Relaxed point defects in ZnAgGaSe3 (C222)

Each is one defect in a periodic cell, named by the atoms that it adds and removes. Nearby atoms may have rearranged, and its site needn't be the most stable one. Unless it was free, the lattice is the bulk crystal's, which may come from another functional.

One Se vacancy (Ag8Ga8Se23Zn8, charge +2), relaxed in r2SCAN+rVV10:
47
Lattice="8.3708 -2.8582 -5.9604 8.3708 -2.8582 5.9604 -8.3708 -8.5746 0" pbc="T T T"
Ag 5.604 -5.661 -5.87
Se 7.141 -4.164 -4.384
Se 4.21 -7.115 -4.227
Ga 5.723 -8.557 -3
Zn 8.42 -5.794 -2.995
Ga 2.734 -5.665 -2.979
Ga 5.632 -2.824 -3.022
Zn -0.389 -8.134 -2.698
Ga 3.31 -11.894 -2.429
Se 3.968 -9.749 -1.769
Se 4.171 -4.207 -1.692
Se -1.204 -10.13 -1.617
Se 9.646 -9.95 -1.511
Se 7.021 -7.171 -1.518
Se 1.354 -7.027 -1.494
Se 9.727 -4.255 -1.528
Ag 5.223 -11.382 -0.233
Ag -2.631 -8.599 -0.124
Ag 5.463 -5.706 -0.062
Zn 8.325 -8.569 0.035
Zn -0.014 -5.652 0.022
Ag 11.269 -5.737 -0.022
Zn 8.431 -2.88 0.054
Ag 2.893 -2.831 0.108
Ag 2.708 -8.502 0.161
Se 6.847 -9.958 1.429
Se 9.742 -7.232 1.479
Se -1.331 -7.09 1.521
Se 1.387 -4.344 1.526
Se 7.078 -4.336 1.47
Se 1.323 -10.085 1.587
Se 4.19 -12.825 1.656
Se -4.017 -9.987 1.655
Se 4.173 -7.094 1.695
Ga 5.698 -2.991 2.89
Ga 2.714 -11.458 2.997
Zn -0.019 -8.585 2.989
Ga 5.546 -8.574 2.987
Zn 8.378 -5.83 2.955
Ga 2.703 -5.723 3.022
Se 4.159 -10.061 4.341
Se 4.23 -4.321 4.278
Se -1.455 -10.051 4.403
Se 6.969 -7.22 4.429
Se 9.751 -4.343 4.414
Zn 8.054 -3.182 5.579
Ag 3.143 -8.208 5.733

One Se vacancy (Ag8Ga8Se23Zn8, charge -2), relaxed in r2SCAN+rVV10:
47
Lattice="8.3708 -2.8582 -5.9604 8.3708 -2.8582 5.9604 -8.3708 -8.5746 0" pbc="T T T"
Ag 2.862 -8.519 -5.826
Se 6.98 -4.236 -4.491
Se 1.404 -10.104 -4.338
Se 4.307 -7.244 -4.067
Zn -0.005 -8.582 -3.067
Ga 2.799 -5.768 -2.955
Zn 8.381 -5.72 -3.041
Ga 5.624 -2.818 -3.031
Ga 2.817 -11.261 -2.345
Ga 5.559 -8.755 -2.338
Se 4.172 -4.211 -1.659
Se -1.318 -4.45 -1.582
Se 6.946 -12.811 -1.507
Se -1.39 -10.037 -1.526
Se 1.433 -7.211 -1.505
Se 7.166 -7.078 -1.443
Se 9.571 -4.353 -1.434
Ag 5.186 -10.916 -0.82
Ag 3.199 -9.102 -0.835
Zn 8.415 -8.554 0.023
Ag 5.471 -5.765 0.026
Ag 11.267 -5.674 0.037
Ag -2.869 -3.054 0.01
Zn 8.325 -2.872 0.027
Ag 2.85 -2.68 0.016
Zn 8.358 -14.162 0.059
Ag -2.88 -8.627 0.121
Zn 0.007 -5.855 0.053
Se 1.435 -9.99 1.387
Se 6.944 -10.011 1.389
Se 4.327 -12.7 1.539
Se 4.048 -7.306 1.544
Se 1.389 -4.362 1.466
Se 9.788 -7.227 1.577
Se -1.407 -7.051 1.621
Se 6.95 -4.215 1.576
Se -4.315 -9.906 1.883
Ga 2.768 -11.386 2.886
Zn 0.009 -8.578 2.893
Ga 5.609 -8.62 2.889
Ga 2.759 -5.759 2.936
Zn 8.374 -5.714 2.98
Ga 5.573 -2.804 2.993
Se 4.178 -9.997 4.304
Se 4.203 -4.355 4.302
Se 1.39 -7.115 4.43
Se 9.69 -4.116 4.382

One Se vacancy (Ag8Ga8Se23Zn8, charge +1, atomic moments summing to 0.7 μB), relaxed in r2SCAN+rVV10:
47
Lattice="8.3708 -2.8582 -5.9604 8.3708 -2.8582 5.9604 -8.3708 -8.5746 0" pbc="T T T"
Se 7.149 -4.128 -4.357
Se 4.315 -7.014 -4.263
Ga 5.668 -8.605 -2.985
Ga 2.751 -5.693 -2.987
Ga 5.608 -2.794 -3.018
Zn 8.362 -5.837 -2.93
Zn -0.378 -8.132 -2.614
Se 3.829 -9.805 -2.069
Ga 3.567 -12.293 -2.015
Se 4.132 -4.176 -1.696
Se -1.249 -10.113 -1.574
Se 9.562 -4.206 -1.609
Se 9.633 -9.972 -1.513
Se 6.962 -7.225 -1.494
Se 1.432 -7.069 -1.451
Se -1.374 -4.37 -1.528
Ag 5.198 -11.139 -0.21
Ag -2.683 -8.57 -0.111
Ag 5.451 -5.654 -0.086
Ag 11.206 -5.629 -0.119
Zn 8.335 -8.563 0.038
Ag 14.056 -8.397 0.01
Zn 0.021 -5.692 0.014
Ag 3.012 -8.734 0.085
Zn 8.419 -2.929 0.076
Ag 2.885 -2.81 0.15
Se 1.345 -10.069 1.54
Se 6.884 -9.936 1.487
Se 9.787 -7.228 1.454
Se -1.32 -7.086 1.516
Se 7.076 -4.363 1.503
Se 1.353 -4.34 1.541
Se 4.193 -12.786 1.636
Se -4.045 -9.969 1.669
Se 4.163 -7.095 1.674
Ga 5.679 -2.959 2.834
Zn 8.412 -5.85 2.944
Ga 2.696 -11.453 2.988
Zn -0.025 -8.619 2.964
Ga 5.536 -8.55 3
Ga 2.677 -5.741 3.01
Se 4.201 -4.317 4.242
Se 4.122 -10.025 4.341
Se -1.473 -10.023 4.404
Se 9.736 -4.335 4.419
Zn 7.984 -3.202 5.546
Ag 3.15 -8.161 5.788

One Se vacancy (Ag8Ga8Se23Zn8, charge -1, atomic moments summing to 0.7 μB), relaxed in r2SCAN+rVV10:
47
Lattice="8.3708 -2.8582 -5.9604 8.3708 -2.8582 5.9604 -8.3708 -8.5746 0" pbc="T T T"
Zn 0.009 -11.323 -5.887
Ag 2.889 -8.538 -5.838
Se 6.988 -4.231 -4.471
Se 1.429 -10.087 -4.302
Se 4.296 -7.235 -4.068
Zn -0.024 -8.572 -3.036
Zn 8.365 -5.719 -3.009
Ga 5.61 -2.8 -3.04
Ga 2.785 -5.757 -2.924
Ga 2.833 -11.277 -2.464
Ga 5.542 -8.747 -2.464
Se 4.171 -4.198 -1.652
Se -1.326 -4.452 -1.589
Se 6.97 -12.809 -1.494
Se -1.404 -10.034 -1.52
Se 1.416 -7.202 -1.479
Se 7.115 -7.133 -1.431
Se 9.618 -4.306 -1.429
Ag 5.19 -10.906 -0.826
Ag 3.192 -9.117 -0.844
Zn 8.418 -8.588 0.038
Ag 5.481 -5.731 0.041
Ag -2.834 -3.041 0.018
Zn 8.323 -2.847 0.035
Ag 2.817 -2.691 0.024
Ag -2.904 -8.613 0.11
Zn -0.022 -5.821 0.07
Ag 11.259 -5.701 0.051
Se 1.454 -9.977 1.367
Se 6.928 -10.032 1.378
Se 4.328 -12.69 1.507
Se 4.049 -7.314 1.512
Se 1.373 -4.357 1.494
Se 9.778 -7.239 1.58
Se -1.432 -7.068 1.648
Se 6.964 -4.204 1.582
Se -4.298 -9.918 1.885
Ga 2.774 -11.39 2.871
Zn 0.038 -8.579 2.905
Ga 5.601 -8.62 2.874
Ga 2.77 -5.774 2.927
Zn 8.379 -5.714 2.986
Ga 5.591 -2.819 3.03
Se 4.178 -9.999 4.287
Se 4.203 -4.369 4.312
Se 1.404 -7.12 4.435
Se 9.696 -4.11 4.381

One Ag vacancy (Ag7Ga8Se24Zn8, charge -1), relaxed in r2SCAN+rVV10:
47
Lattice="8.3708 -2.8582 -5.9604 8.3708 -2.8582 5.9604 -8.3708 -8.5746 0" pbc="T T T"
Se 1.343 -10.044 -4.427
Se 6.992 -4.209 -4.415
Se 4.153 -7.172 -4.3
Ga 2.796 -11.46 -3.05
Ga 5.655 -8.632 -3.042
Ga 2.736 -5.724 -2.972
Zn 8.361 -5.715 -2.991
Zn -0.056 -8.632 -2.92
Ga 5.659 -2.8 -2.927
Se 4.166 -9.985 -1.678
Se 4.166 -4.268 -1.665
Se -3.992 -7.344 -1.551
Se 7.011 -7.236 -1.557
Se 9.722 -4.197 -1.568
Se 1.332 -7.084 -1.523
Se -1.365 -4.334 -1.53
Se -1.49 -9.952 -1.397
Zn -0.026 -11.367 -0.052
Ag -5.466 -5.823 -0.107
Ag 5.528 -11.432 -0.008
Ag 2.82 -8.563 0.015
Zn 8.372 -8.595 0.002
Ag 13.875 -8.563 0.002
Zn -0.06 -5.752 0.035
Ag 5.539 -5.727 -0.012
Ag 11.186 -5.707 -0.023
Ag 2.919 -2.778 0.113
Se -1.489 -7.189 1.391
Se 7.019 -9.947 1.54
Se -3.992 -9.8 1.538
Se 9.72 -7.208 1.521
Se 1.349 -4.348 1.506
Se 7.028 -4.218 1.51
Se 1.364 -10.066 1.556
Se 4.198 -7.161 1.705
Se 12.539 -4.298 1.673
Zn -0.064 -8.527 2.907
Ga 5.602 -2.792 2.9
Ga 2.792 -11.391 3.031
Ga 5.596 -8.634 3.044
Ga 2.729 -5.717 2.976
Zn 8.37 -5.701 2.981
Se 4.188 -4.252 4.24
Se -1.352 -10.065 4.417
Se 1.353 -7.118 4.417
Se 9.741 -4.235 4.45
Zn 0.001 -11.431 5.959

One Zn vacancy (Ag8Ga8Se24Zn7, charge -2), relaxed in r2SCAN+rVV10:
47
Lattice="8.3708 -2.8582 -5.9604 8.3708 -2.8582 5.9604 -8.3708 -8.5746 0" pbc="T T T"
Se 1.36 -10.071 -4.449
Se 7.033 -4.255 -4.42
Se 4.134 -7.162 -4.279
Ga 2.773 -11.419 -2.992
Zn 0.009 -8.575 -2.988
Ga 5.683 -8.589 -3.045
Zn 8.39 -5.752 -2.97
Ga 2.716 -5.713 -2.971
Ga 5.659 -2.855 -2.978
Se 4.194 -9.971 -1.678
Se 4.185 -4.278 -1.678
Se -1.335 -10.071 -1.505
Se 6.993 -7.178 -1.517
Se 1.336 -7.071 -1.503
Se 9.747 -4.236 -1.546
Ag 5.606 -11.511 -0.107
Zn 0.096 -11.429 0.036
Ag 2.753 -8.681 0.048
Zn 8.431 -8.587 -0.034
Ag 13.863 -8.581 0.019
Ag -2.756 -8.453 0.041
Zn -0.095 -5.711 0.039
Ag 5.492 -5.732 0.032
Ag 11.242 -5.711 0.022
Ag 2.869 -2.833 0.038
Se 7.012 -9.94 1.512
Se 9.71 -7.181 1.54
Se 1.369 -4.342 1.518
Se 6.999 -4.232 1.516
Se 1.271 -10.056 1.599
Se -1.268 -7.085 1.604
Se 4.238 -12.841 1.671
Se -4.125 -9.977 1.679
Se 4.129 -7.16 1.688
Ga 2.694 -11.413 2.901
Ga 5.607 -8.585 2.969
Zn 8.357 -5.674 2.982
Ga 2.678 -5.746 3.061
Ga 5.7 -2.817 3.05
Se 4.167 -10.025 4.276
Se 4.19 -4.278 4.267
Se -1.238 -10.043 4.355
Se 6.994 -7.183 4.41
Se 1.248 -7.097 4.364
Se 9.749 -4.243 4.438
Ag 2.76 -8.501 5.868
Zn 8.31 -2.846 5.917

One Ga vacancy (Ag8Ga7Se24Zn8, charge -3), loosely relaxed in r2SCAN+rVV10:
47
Lattice="8.3708 -2.8582 -5.9604 8.3708 -2.8582 5.9604 -8.3708 -8.5746 0" pbc="T T T"
Ag 2.738 -8.614 -5.898
Se 7.016 -4.208 -4.452
Se 1.387 -10.132 -4.386
Se 4.214 -7.151 -4.274
Zn 0.075 -8.661 -3.071
Ga 2.751 -5.772 -2.963
Ga 5.65 -2.839 -2.999
Ga 5.613 -8.628 -2.861
Zn 8.446 -5.603 -2.905
Se 4.09 -10.088 -1.93
Se 4.172 -4.271 -1.683
Se 9.77 -4.133 -1.598
Se -1.367 -10.046 -1.522
Se 7.058 -7.176 -1.537
Se 1.377 -7.134 -1.495
Se -1.349 -4.363 -1.523
Ag 5.435 -11.241 -0.108
Ag 3.025 -8.749 -0.079
Ag 11.094 -5.658 -0.064
Zn 8.394 -2.995 -0.069
Zn 8.397 -14.125 0.021
Zn 8.367 -8.57 0.005
Ag 13.897 -8.568 0.007
Zn 0.027 -5.742 0.03
Ag 5.513 -5.74 -0.001
Ag -2.964 -8.789 0.103
Ag 3.038 -2.713 0.067
Se 1.345 -10.073 1.508
Se 7.011 -9.94 1.537
Se 9.751 -7.232 1.546
Se -1.376 -7.089 1.499
Se 1.368 -4.296 1.491
Se 7.033 -4.283 1.547
Se 4.199 -12.843 1.63
Se 4.13 -7.161 1.683
Se -4.303 -9.93 1.922
Ga 5.582 -2.824 2.863
Ga 2.737 -11.434 2.971
Zn -0.044 -8.599 2.955
Ga 5.613 -8.583 2.984
Ga 2.709 -5.664 2.985
Zn 8.403 -5.722 3.005
Se 4.192 -10.016 4.326
Se 4.19 -4.296 4.288
Se -1.401 -10.067 4.414
Se 1.343 -7.089 4.411
Se 9.733 -4.219 4.456

One Ga vacancy (Ag8Ga7Se24Zn8, charge -2, atomic moments summing to 0.7 μB), relaxed in r2SCAN+rVV10:
47
Lattice="8.3708 -2.8582 -5.9604 8.3708 -2.8582 5.9604 -8.3708 -8.5746 0" pbc="T T T"
Ag 2.705 -8.613 -5.927
Se 7.017 -4.215 -4.451
Se 1.378 -10.13 -4.389
Se 4.198 -7.147 -4.301
Zn 0.072 -8.664 -3.073
Ga 2.763 -5.762 -2.958
Ga 5.655 -2.832 -3.006
Ga 5.62 -8.635 -2.942
Zn 8.433 -5.611 -2.898
Se 4.028 -10.137 -2.07
Se 4.184 -4.257 -1.669
Se 7.031 -7.207 -1.558
Se 9.736 -4.154 -1.551
Se 6.939 -12.838 -1.51
Se -1.35 -10.059 -1.512
Se 1.434 -7.184 -1.489
Se -1.309 -4.388 -1.522
Ag 5.338 -11.117 -0.141
Ag 3.093 -8.822 -0.1
Ag 11.115 -5.673 -0.056
Zn 8.362 -14.105 0.032
Zn 8.366 -8.568 0.006
Zn 0.078 -5.759 0.026
Ag 5.53 -5.747 0.001
Zn 8.387 -2.993 -0.01
Ag 3.019 -2.654 0.042
Ag -2.976 -8.908 0.127
Se -1.377 -7.119 1.448
Se 1.361 -10.063 1.519
Se 7.006 -9.955 1.527
Se 1.397 -4.275 1.488
Se 4.206 -12.826 1.625
Se 9.748 -7.229 1.554
Se 6.994 -4.251 1.583
Se 4.152 -7.185 1.686
Se -4.358 -9.896 1.986
Ga 5.584 -2.784 2.932
Ga 2.754 -11.423 2.986
Zn -0.031 -8.576 2.951
Ga 5.626 -8.608 3.007
Ga 2.733 -5.665 2.975
Zn 8.4 -5.712 3.004
Se 4.205 -4.301 4.304
Se 4.213 -10.036 4.362
Se 1.347 -7.07 4.397
Se 9.703 -4.179 4.456
Ag 5.571 -5.737 5.951

One interstitial Se atom (Ag8Ga8Se25Zn8, charge -2), loosely relaxed in r2SCAN+rVV10:
49
Lattice="8.3708 -2.8582 -5.9604 8.3708 -2.8582 5.9604 -8.3708 -8.5746 0" pbc="T T T"
Se 1.297 -10.019 -4.602
Se 7.052 -4.471 -4.607
Se 4.069 -7.05 -4.365
Zn 8.471 -6.009 -3.348
Ga 2.618 -11.547 -3.194
Zn -0.126 -8.688 -3.088
Ga 5.44 -8.517 -3.027
Ga 2.65 -5.71 -2.957
Ga 6.044 -3.25 -2.767
Se 9.674 -4.498 -2.025
Se 3.971 -9.964 -1.802
Se 7.015 -7.227 -1.675
Se 1.209 -7.152 -1.639
Se 4.21 -4.421 -1.6
Se 6.837 -12.869 -1.443
Se -0.886 -10.363 -1.38
Se 9.696 -9.773 -1.419
Ag -2.507 -8.681 -0.382
Ag 13.609 -8.376 -0.201
Zn -0.141 -5.8 -0.105
Ag 5.113 -11.497 0.002
Ag 2.73 -8.516 0.012
Ag 5.769 -5.722 0.021
Ag 2.911 -2.777 -0.023
Zn 8.345 -8.412 0.086
Se 2.374 -12.201 0.564
Zn 0.254 -11.136 0.584
Ag 12.102 -5.954 0.681
Se 1.469 -4.58 1.235
Se 6.947 -9.922 1.415
Se -4.029 -9.846 1.475
Se -1.549 -7.009 1.495
Se 4.259 -7.109 1.648
Se 9.774 -7.075 1.555
Se 7.033 -4.135 1.633
Se 1.246 -9.443 1.981
Se 4.983 -12.869 2.266
Ga 2.74 -11.4 2.767
Ga 2.724 -5.761 2.936
Ga 5.551 -2.765 2.939
Ga 5.647 -8.577 2.957
Zn 8.399 -5.644 3.047
Zn -0.309 -8.242 3.234
Se 3.905 -4.045 4.172
Se 4.245 -10.026 4.252
Se 6.933 -7.13 4.43
Se 9.77 -4.149 4.412
Ag 2.869 -8.576 5.819
Zn 8.305 -2.865 5.897

One interstitial Se atom (Ag8Ga8Se25Zn8, charge -1, atomic moments summing to 0.7 μB), loosely relaxed in r2SCAN+rVV10:
49
Lattice="8.3708 -2.8582 -5.9604 8.3708 -2.8582 5.9604 -8.3708 -8.5746 0" pbc="T T T"
Se 7.081 -4.484 -4.597
Se 1.313 -10.045 -4.546
Se 4.058 -7.06 -4.357
Zn 8.448 -5.955 -3.221
Ga 2.631 -11.519 -3.096
Zn -0.081 -8.671 -3.055
Ga 5.451 -8.507 -3.032
Ga 2.634 -5.716 -2.962
Ga 5.978 -3.285 -2.832
Se 4.028 -9.97 -1.762
Se 9.672 -4.447 -1.833
Se 7.004 -7.235 -1.637
Se 1.213 -7.12 -1.599
Se 4.195 -4.427 -1.614
Se 6.88 -12.893 -1.475
Se 9.677 -9.854 -1.498
Se -1.039 -10.31 -1.43
Ag -2.658 -8.706 -0.289
Ag 13.636 -8.414 -0.173
Zn -0.124 -5.737 -0.067
Ag 2.903 -2.767 -0.074
Ag 5.36 -11.379 0.011
Ag 2.751 -8.521 -0.016
Zn 8.391 -8.452 0.038
Ag 5.696 -5.76 0.036
Zn 0.327 -11.447 0.224
Ag 12.137 -5.976 0.693
Se 2.638 -12.178 0.75
Se 1.449 -4.491 1.307
Se -4.101 -9.894 1.548
Se 7.015 -9.888 1.471
Se 9.792 -7.083 1.519
Se -1.579 -6.986 1.452
Se 7.055 -4.18 1.554
Se 1.061 -9.539 1.716
Se 4.214 -7.144 1.654
Se 4.997 -12.824 2.254
Ga 2.534 -11.143 2.859
Ga 2.721 -5.756 2.933
Ga 5.605 -2.798 2.916
Ga 5.658 -8.548 2.965
Zn 8.406 -5.639 3.001
Zn -0.344 -8.278 3.135
Se 4.211 -10 4.235
Se 3.962 -4.077 4.171
Se 6.955 -7.104 4.422
Se 9.755 -4.118 4.396
Ag 2.831 -8.582 5.851
Zn 8.317 -2.862 5.921

One interstitial Ag atom (Ag9Ga8Se24Zn8, charge +1), relaxed in r2SCAN+rVV10:
49
Lattice="8.3708 -2.8582 -5.9604 8.3708 -2.8582 5.9604 -8.3708 -8.5746 0" pbc="T T T"
Se 1.365 -10.076 -4.426
Se 7.014 -4.259 -4.422
Se 4.161 -7.174 -4.249
Ga 2.731 -11.451 -2.964
Zn -0.031 -8.634 -3.002
Ga 5.657 -8.568 -2.963
Ga 2.729 -5.682 -3.007
Zn 8.378 -5.718 -2.97
Ga 5.669 -2.901 -2.947
Se 4.183 -10.001 -1.654
Se 4.178 -4.297 -1.67
Se 1.197 -6.975 -1.631
Se -1.348 -10.077 -1.511
Se 9.728 -9.936 -1.511
Se 7.024 -7.198 -1.523
Se -1.355 -4.257 -1.465
Se 9.727 -4.238 -1.517
Se 1.36 -1.466 -1.464
Ag 5.621 -11.736 -0.212
Ag 2.73 -8.287 -0.192
Ag -2.826 -8.588 -0.01
Zn 8.365 -8.567 0
Ag 5.508 -5.753 -0.011
Ag -5.552 -5.707 0.011
Ag 11.231 -5.696 0.005
Zn 8.38 -2.871 -0.006
Ag 13.818 -8.559 0.057
Zn -0.035 -5.671 0.054
Ag 2.923 -2.878 0.074
Zn 0.04 -0.062 0.052
Ag 4.19 -10.007 1.25
Se 1.389 -10.07 1.516
Se 6.991 -9.95 1.513
Se 9.715 -7.186 1.5
Se -1.36 -7.091 1.531
Se 1.358 -4.333 1.537
Se 7.023 -4.26 1.489
Se -4.141 -9.978 1.71
Se 4.189 -7.124 1.731
Se 12.564 -4.314 1.728
Zn 0.053 -8.522 2.958
Ga 2.715 -5.682 3.015
Zn 8.368 -5.716 2.96
Ga 5.661 -2.897 2.951
Ga 2.681 -11.501 3.081
Ga 5.702 -8.519 3.081
Se -1.186 -10.177 4.335
Se 4.179 -9.999 4.331
Se 4.197 -4.27 4.286

One interstitial Zn atom (Ag8Ga8Se24Zn9, charge +2), relaxed in r2SCAN+rVV10:
49
Lattice="8.3708 -2.8582 -5.9604 8.3708 -2.8582 5.9604 -8.3708 -8.5746 0" pbc="T T T"
Ag 2.832 -8.497 -5.862
Se 1.403 -10.106 -4.468
Se 7.012 -4.294 -4.48
Se 4.232 -7.132 -4.235
Ga 2.777 -11.444 -2.97
Zn -2.718 -8.576 -3.01
Zn 0.232 -8.588 -2.991
Ga 5.652 -8.613 -2.966
Ga 2.738 -5.752 -2.959
Zn 8.366 -5.727 -2.988
Ga 5.607 -3.077 -2.998
Se 4.225 -10.046 -1.651
Se -1.33 -10.14 -1.64
Se 4.129 -4.31 -1.615
Se 7.039 -7.222 -1.537
Se 1.382 -7.1 -1.476
Se -1.333 -4.303 -1.482
Se 9.681 -4.187 -1.541
Ag -2.825 -8.593 -0.089
Zn 8.526 -8.51 -0.133
Ag 11.083 -5.781 -0.089
Ag 2.894 -8.612 -0.018
Ag 13.835 -8.577 -0.032
Zn -0.004 -5.729 0.024
Ag 5.587 -5.722 -0.039
Zn 16.703 -5.711 0.003
Ag 2.833 -2.826 0.048
Ag 5.554 -11.429 0.111
Zn 8.429 -2.935 0.119
Se 1.315 -9.993 1.511
Se -1.376 -7.106 1.493
Se 1.337 -4.339 1.516
Se 6.992 -4.235 1.548
Se 7.082 -9.869 1.605
Se 9.721 -7.224 1.554
Se 4.172 -7.095 1.622
Se -4.152 -9.98 1.66
Se 12.459 -4.352 1.719
Ga 2.528 -11.431 2.984
Zn -0.062 -8.55 2.995
Ga 5.644 -8.366 2.977
Ga 2.737 -5.68 2.955
Zn 8.35 -5.714 2.972
Ga 5.638 -2.827 2.993
Se 4.124 -9.95 4.21
Se 4.181 -4.267 4.267
Se 1.413 -7.135 4.394
Se -1.367 -10.039 4.471
Se 9.675 -4.255 4.472

One interstitial Zn atom (Ag8Ga8Se24Zn9, charge +1, atomic moments summing to 0.7 μB), loosely relaxed in r2SCAN+rVV10:
49
Lattice="8.3708 -2.8582 -5.9604 8.3708 -2.8582 5.9604 -8.3708 -8.5746 0" pbc="T T T"
Ag 2.846 -8.507 -5.863
Zn 8.318 -2.878 -5.938
Se 1.391 -10.108 -4.461
Se 7.116 -4.408 -4.48
Se 4.2 -7.103 -4.224
Ga 5.645 -3.153 -3.076
Ga 2.77 -11.436 -2.958
Zn 0.212 -8.58 -2.986
Ga 5.64 -8.571 -2.967
Zn 8.455 -5.802 -2.978
Ga 2.723 -5.716 -2.932
Se -1.354 -10.141 -1.664
Se 4.238 -10.035 -1.653
Se 4.131 -4.301 -1.603
Se 7.061 -7.231 -1.522
Se 1.382 -7.098 -1.475
Se -1.286 -4.265 -1.475
Se 9.678 -4.181 -1.53
Ag -2.833 -8.578 -0.08
Zn 8.517 -8.541 -0.107
Ag 11.092 -5.775 -0.086
Ag 5.612 -5.715 -0.051
Ag 2.931 -8.608 0.006
Ag 13.822 -8.582 -0.029
Zn 0.01 -5.715 0.017
Ag 2.838 -2.792 0.05
Ag 5.517 -11.469 0.105
Zn 8.375 -2.883 0.081
Se 1.185 -9.874 1.412
Se 9.71 -7.216 1.545
Se -1.411 -7.052 1.489
Se 1.41 -4.387 1.518
Se 6.999 -4.225 1.541
Se 7.057 -9.879 1.609
Se 4.234 -7.106 1.634
Se -4.142 -9.971 1.682
Se 12.491 -4.428 1.74
Zn 5.595 -11.46 2.947
Ga 2.434 -11.401 2.922
Zn -0.112 -8.509 2.953
Ga 2.765 -5.733 2.964
Zn 8.36 -5.697 2.969
Ga 5.653 -2.83 3.004
Ga 5.673 -8.361 3.056
Se 4.16 -9.905 4.204
Se 4.184 -4.271 4.264
Se 1.397 -7.154 4.401
Se -1.356 -10.029 4.465
Se 9.62 -4.287 4.513

One interstitial Ga atom (Ag8Ga9Se24Zn8, charge +3), relaxed in r2SCAN+rVV10:
49
Lattice="8.3708 -2.8582 -5.9604 8.3708 -2.8582 5.9604 -8.3708 -8.5746 0" pbc="T T T"
Se 1.406 -10.065 -4.422
Se 6.967 -4.221 -4.413
Se 4.19 -7.139 -4.205
Ga 0.002 -11.427 -3.006
Ga 3.066 -11.426 -3.018
Ga 5.705 -8.56 -2.964
Zn -0.019 -8.304 -2.988
Zn 8.397 -5.98 -2.977
Ga 2.674 -5.725 -2.965
Ga 5.311 -2.857 -3.019
Se -1.41 -10.095 -1.584
Se 4.241 -9.938 -1.632
Se 4.118 -4.329 -1.633
Se 9.785 -4.189 -1.587
Se 9.737 -9.964 -1.489
Se 7.005 -7.193 -1.46
Se 1.368 -7.094 -1.465
Se -1.362 -4.326 -1.492
Ag 5.547 -11.446 -0.026
Zn 8.377 -8.604 -0.003
Ag 2.878 -8.549 0.038
Zn -0.007 -5.692 -0.004
Ag 5.48 -5.734 0.018
Ag 2.803 -2.844 -0.007
Ag -2.896 -8.396 0.122
Ag 11.246 -5.894 0.123
Zn 8.373 -2.859 0.181
Se 1.358 -9.995 1.533
Se 6.958 -9.916 1.491
Se 1.406 -4.383 1.5
Se 7.008 -4.297 1.528
Se 4.09 -12.784 1.59
Se 9.657 -7.245 1.554
Se -1.293 -7.05 1.552
Se 4.279 -1.508 1.596
Se 4.189 -7.14 1.721
Ga 2.67 -11.407 2.977
Zn 0.023 -8.537 2.997
Ga 5.64 -8.548 3.007
Ga 2.739 -5.74 3.014
Zn 8.35 -5.747 2.995
Ga 5.709 -2.884 2.98
Se 4.219 -10.072 4.253
Se 4.149 -4.207 4.259
Se -1.355 -10.022 4.409
Se 9.727 -4.264 4.407
Ag 3.076 -8.446 5.849
Ag 5.298 -5.843 5.843
Zn 8.37 -2.858 5.778

One interstitial Ga atom (Ag8Ga9Se24Zn8, charge +1), relaxed in r2SCAN+rVV10:
49
Lattice="8.3708 -2.8582 -5.9604 8.3708 -2.8582 5.9604 -8.3708 -8.5746 0" pbc="T T T"
Zn 8.339 -2.875 -5.948
Se 1.317 -10.055 -4.46
Se 4.151 -7.103 -4.351
Se 7.018 -4.292 -4.45
Ga 2.718 -11.431 -3.073
Ga 5.693 -8.455 -3.102
Zn 8.335 -5.844 -3.082
Zn -0.003 -8.585 -2.979
Ga 2.742 -5.718 -2.984
Ga 5.732 -3.012 -2.856
Se 4.247 -9.936 -1.817
Se 1.361 -7.118 -1.553
Se 4.193 -4.371 -1.607
Se 9.627 -4.279 -1.624
Se -1.308 -10.088 -1.488
Se 9.721 -9.939 -1.483
Se 7.018 -7.197 -1.529
Se -1.363 -4.359 -1.512
Ga 2.95 -11.448 0.028
Ag 5.597 -11.413 0.023
Ag 2.773 -8.654 -0.004
Ag -2.81 -8.624 0.019
Zn 8.373 -8.563 0.01
Ag -5.538 -5.76 -0.015
Zn 0.032 -5.739 -0.037
Ag 11.193 -5.67 0.043
Ag 2.848 -2.854 -0.024
Ag 5.513 -5.819 0.066
Zn 8.302 -2.893 0.069
Se 7.031 -9.93 1.547
Se 9.713 -7.195 1.541
Se -1.347 -7.066 1.486
Se 1.389 -4.395 1.48
Se 6.976 -4.28 1.559
Se 1.236 -10.031 1.687
Se 4.133 -7.226 1.702
Se 4.178 -1.448 1.661
Se 12.652 -4.373 1.847
Ga 5.634 -8.587 3.006
Ga 2.716 -5.746 2.982
Zn 8.35 -5.75 2.997
Ga 5.601 -2.881 2.99
Ga 2.731 -11.461 3.102
Zn -0.117 -8.464 3.09
Se 4.214 -10.035 4.328
Se 4.122 -4.27 4.282
Se -1.394 -10.092 4.455
Se 9.679 -4.26 4.468
Ag 5.504 -5.692 5.901
